Relaxed crystal structures

Y12Ni6Tl (Im-3), relaxed in r2SCAN:
{"group": "Im-3", "cell": {"a": 9.731}, "sites": [["Y", "24g", 0, 0.1887, 0.3032], ["Ni", "12e", 0.12, 0, 0.5], ["Tl", "2a", 0, 0, 0]]}

YPdIn (P-62m), no spin, relaxed in r2SCAN:
{"group": "P-62m", "cell": {"a": 7.702, "c": 3.815}, "sites": [["Y", "3g", 0.5922, 0, 0.5], ["In", "3f", 0.2592, 0, 0], ["Pd", "2c", "1/3", "2/3", 0], ["Pd", "1b", 0, 0, 0.5]]}

Y2CuIn8 (P4/mmm), relaxed in r2SCAN:
{"group": "P4/mmm", "cell": {"a": 4.652, "c": 12.011}, "sites": [["Y", "2g", 0, 0, 0.3122], ["Cu", "1a", 0, 0, 0], ["In", "2e", 0, 0.5, 0.5], ["In", "2h", 0.5, 0.5, 0.3071], ["In", "4i", 0, 0.5, 0.1237]]}
